Relaxed structures from a DFT study of a free-standing (001) film of 6 cation layers cut from antipolar orthorhombic (Pbca) Hf0.5Zr0.5O2; indexed on a 10.0 × 5.2 × 5.1 Å cell, Hf and Zr in alternate planes, at +1.5% biaxial strain, bare

They can include metastable forms, forms that only their symmetry keeps from distorting, and reference structures, such as a clean host or a free molecule. Many lattices were held, and may come from another functional. Learned potentials proposed many of the starting structures, and made any amorphous part.

A bulk crystal (Hf0.5Zr0.5O2), relaxed in r2SCAN+rVV10 with the lattice of the film's plane held:
{"group": "Pca2_1", "cell": {"a": 5.01, "b": 5.317, "c": 10.174}, "sites": [["Hf", "4a", 0.2468, 0.785, 0.6149], ["O", "4a", 0.0003, 0.9889, 0.9797], ["O", "4a", 0.0038, 0.4891, 0.523], ["O", "4a", 0.1249, 0.1223, 0.2101], ["O", "4a", 0.1319, 0.6253, 0.2892], ["Zr", "4a", 0.247, 0.2843, 0.8832]]}

A film (12 Hf, 48 O and 12 Zr atoms), relaxed in r2SCAN+rVV10:
72
Lattice="5.3165 0 0 0 10.1743 0 0 0 29.3" pbc="T T F"
O 1.798 8.298 6.988
O 4.149 0.446 7.262
O 1.961 5.385 7.284
O 1.041 2.68 7.509
Hf 0.923 6.912 8.026
Zr 3.052 9.264 8.175
Hf 5.275 1.435 8.548
Zr 2.16 3.928 8.568
O 4.592 7.94 8.772
O 1.514 0.236 9.228
O 3.797 2.624 9.517
O 0.913 5.302 9.626
O 1.851 7.76 9.563
O 3.539 5.131 9.744
O 4.06 0.091 9.815
O 1.143 2.661 10.175
Zr 5.28 8.78 10.698
Zr 4.987 4.081 10.803
Hf 2.597 1.195 10.86
Hf 2.425 6.293 10.998
O 3.537 7.917 11.564
O 1.331 9.998 11.842
O 0.77 7.299 11.866
O 4.058 0.141 12.17
O 1.357 4.843 12.195
O 3.956 5.329 12.225
O 4.471 2.795 12.421
O 1.943 2.108 12.701
Hf 0.176 1.125 13.279
Zr 2.889 8.899 13.311
Zr 2.835 3.861 13.42
Hf 0.23 6.192 13.541
O 2.018 7.178 14.198
O 4.582 7.89 14.164
O 1.333 9.893 14.485
O 3.902 0.098 14.61
O 4.066 5.183 14.687
O 1.318 4.806 14.814
O 0.633 2.091 15.101
O 3.386 2.804 15.135
Hf 2.422 1.106 15.757
Zr 5.134 8.949 15.877
Zr 5.078 3.813 15.989
Hf 2.477 6.212 16.019
O 0.709 7.197 16.599
O 3.494 7.887 16.871
O 4.012 0.244 17.073
O 3.918 5.238 17.127
O 1.294 9.932 17.104
O 1.881 2.212 17.434
O 1.325 4.911 17.457
O 4.429 2.832 17.738
Hf 0.225 1.206 18.299
Hf 0.056 6.279 18.437
Zr 2.981 9.168 18.493
Zr 2.681 3.689 18.609
O 1.513 7.746 19.124
O 3.91 5.172 19.484
O 4.43 0.041 19.553
O 1.739 0.213 19.672
O 0.805 2.671 19.737
O 4.175 7.707 19.777
O 1.142 5.319 20.069
O 3.378 2.849 20.533
Hf 2.696 6.521 20.749
Zr 0.494 9.011 20.728
Zr 4.918 4.175 21.125
Hf 1.729 1.82 21.275
O 1.614 7.765 21.788
O 0.69 0.293 22.015
O 3.824 5.535 22.036
O 0.854 3.207 22.312

A film (12 Hf, 48 O and 12 Zr atoms), relaxed in r2SCAN+rVV10:
72
Lattice="5.3165 0 0 0 10.1743 0 0 0 29.1" pbc="T T F"
O 1.791 8.259 6.992
O 4.055 0.489 7.341
O 1.971 5.338 7.311
O 0.993 2.651 7.597
Hf 0.913 6.864 8.018
Zr 3.005 9.243 8.207
Hf 5.203 1.436 8.643
Zr 2.129 3.908 8.638
O 4.582 7.931 8.736
O 1.404 0.165 9.298
O 3.734 2.601 9.646
O 0.882 5.281 9.636
O 1.837 7.737 9.551
O 3.516 5.124 9.799
O 3.982 0.04 9.89
O 1.07 2.632 10.244
Zr 0.008 8.767 10.633
Hf 2.519 1.169 10.931
Zr 4.98 4.1 10.882
Hf 2.437 6.332 11.043
O 3.501 8.005 11.586
O 0.69 7.259 11.784
O 1.228 10.014 11.915
O 1.364 4.865 12.187
O 3.937 0.324 12.28
O 3.937 5.372 12.269
O 4.524 2.905 12.616
O 1.923 2.155 12.761
Hf 0.151 1.162 13.377
Zr 2.932 8.97 13.384
Zr 2.803 3.882 13.473
Hf 0.204 6.245 13.524
O 2.029 7.188 14.094
O 4.646 7.993 14.125
O 1.383 9.963 14.559
O 3.947 0.188 14.733
O 1.28 4.845 14.745
O 4.046 5.257 14.737
O 0.658 2.135 15.249
O 3.327 2.883 15.308
Hf 2.424 1.125 15.915
Zr 5.144 8.98 15.939
Zr 5.103 3.87 15.99
Hf 2.499 6.254 15.953
O 0.692 7.173 16.541
O 3.348 8.029 16.564
O 1.255 9.974 17.135
O 4.009 0.245 17.234
O 3.909 5.282 17.216
O 1.364 4.847 17.256
O 1.921 2.135 17.796
O 4.592 2.927 17.871
Hf 0.272 6.264 18.433
Hf 0.118 1.168 18.467
Zr 2.761 3.871 18.489
Zr 2.958 8.955 18.458
O 4.786 8.056 18.949
O 2.088 7.186 18.981
O 4.063 5.354 19.621
O 1.397 9.928 19.575
O 3.974 0.236 19.857
O 1.306 4.891 19.89
O 0.669 2.203 20.302
O 3.31 2.882 20.379
Hf 2.242 1.065 20.826
Zr 4.893 4.039 20.896
Hf 2.687 6.42 20.959
Zr 0.069 8.817 20.989
O 3.542 8.147 21.373
O 0.892 7.104 21.488
O 1.155 0.032 22.089
O 3.742 5.075 22.108

A film (12 Hf, 48 O and 12 Zr atoms), relaxed in r2SCAN+rVV10:
72
Lattice="5.3165 0 0 0 10.1743 0 0 0 28.8" pbc="T T F"
O 4.372 5.137 6.99
O 1.651 10.072 6.984
O 4.264 2.137 7.403
O 1.606 2.861 7.404
Hf 0.595 1.325 8.025
Zr 3.258 3.69 7.988
Hf 0.025 6.189 8.308
Zr 2.68 9.007 8.258
O 4.586 8.015 8.639
O 1.916 7.183 8.67
O 3.872 0.167 9.355
O 1.22 4.871 9.376
O 3.993 5.268 9.496
O 1.345 9.96 9.484
O 0.798 2.15 9.992
O 3.448 2.865 10.02
Hf 2.427 6.201 10.605
Zr 5.089 8.996 10.601
Hf 2.524 1.152 10.7
Zr 5.183 3.853 10.706
O 0.623 7.187 11.216
O 3.27 8.007 11.194
O 4.056 0.204 11.899
O 1.395 4.863 11.916
O 3.92 5.292 11.944
O 1.264 9.94 11.931
O 1.994 2.124 12.546
O 4.669 2.907 12.589
Hf 0.176 6.243 13.129
Zr 2.833 8.951 13.134
Hf 0.199 1.131 13.195
Zr 2.847 3.886 13.192
O 4.665 8.012 13.73
O 1.992 7.193 13.758
O 3.938 0.205 14.416
O 1.275 4.861 14.427
O 4.055 5.302 14.427
O 1.401 9.937 14.416
O 0.68 2.11 15.059
O 3.319 2.921 15.092
Hf 2.493 6.235 15.645
Hf 2.454 1.135 15.693
Zr 5.114 3.884 15.683
Zr 5.154 8.961 15.655
O 0.695 7.174 16.246
O 3.339 8.026 16.229
O 4.023 0.226 16.945
O 3.922 5.288 16.914
O 1.251 9.959 16.901
O 1.379 4.84 16.953
O 1.957 2.105 17.577
O 4.622 2.931 17.597
Hf 0.277 6.253 18.142
Hf 0.123 1.16 18.198
Zr 2.785 3.868 18.196
Zr 2.951 8.944 18.169
O 2.095 7.173 18.682
O 4.783 8.04 18.65
O 4.071 5.343 19.328
O 1.404 9.908 19.313
O 3.978 0.222 19.57
O 1.314 4.877 19.59
O 0.668 2.185 20.045
O 3.318 2.874 20.095
Hf 2.249 1.054 20.55
Zr 4.902 4.025 20.607
Hf 2.696 6.406 20.666
Zr 0.076 8.806 20.709
O 3.547 8.132 21.087
O 0.898 7.088 21.19
O 1.163 0.015 21.814
O 3.749 5.066 21.816

A film (12 Hf, 48 O and 12 Zr atoms), relaxed in r2SCAN+rVV10:
72
Lattice="5.3165 0 0 0 10.1743 0 0 0 28.9" pbc="T T F"
O 4.351 5.169 7.024
O 1.631 10.098 7.018
O 4.252 2.17 7.435
O 1.594 2.885 7.439
Zr 3.243 3.719 8.024
Hf 0.578 1.352 8.061
Hf 0.01 6.217 8.341
Zr 2.667 9.037 8.289
O 1.901 7.214 8.704
O 4.572 8.043 8.672
O 3.864 0.198 9.378
O 1.211 4.898 9.401
O 3.984 5.297 9.534
O 1.337 9.988 9.521
O 0.789 2.177 10.028
O 3.441 2.894 10.054
Hf 2.414 6.23 10.636
Zr 5.076 9.024 10.631
Hf 2.522 1.183 10.732
Zr 5.179 3.88 10.74
O 0.608 7.217 11.249
O 3.256 8.035 11.228
O 4.052 0.233 11.921
O 1.389 4.893 11.941
O 3.91 5.319 11.983
O 1.257 9.971 11.968
O 1.996 2.155 12.58
O 4.67 2.935 12.623
Hf 0.203 1.161 13.229
Zr 2.851 3.916 13.23
Hf 0.155 6.268 13.16
Zr 2.813 8.982 13.164
O 1.957 7.227 13.801
O 4.636 8.038 13.765
O 3.926 0.244 14.415
O 1.261 4.883 14.431
O 4.048 5.331 14.484
O 1.396 9.97 14.469
O 0.701 2.14 15.099
O 3.338 2.951 15.135
Hf 2.503 1.181 15.74
Zr 5.161 3.894 15.736
Hf 2.454 6.248 15.671
Zr 5.123 9.003 15.67
O 0.662 7.243 16.321
O 3.304 8.022 16.277
O 4.065 0.232 16.916
O 1.4 4.884 16.931
O 3.922 5.32 16.979
O 1.268 9.98 16.959
O 2.05 2.13 17.651
O 4.718 2.948 17.671
Hf 0.136 6.27 18.168
Zr 2.795 8.967 18.16
Hf 0.244 1.143 18.263
Zr 2.898 3.937 18.269
O 4.533 7.982 18.846
O 1.869 7.265 18.871
O 3.99 0.211 19.364
O 1.321 4.901 19.379
O 4.11 5.286 19.522
O 1.446 9.985 19.499
O 0.757 2.128 20.195
O 3.402 2.956 20.227
Hf 2.648 1.131 20.558
Zr 5.307 3.95 20.611
Hf 2.08 6.439 20.839
Zr 4.732 8.807 20.876
O 3.723 7.257 21.464
O 1.064 7.972 21.461
O 3.623 0.083 21.875
O 1.028 5.011 21.882
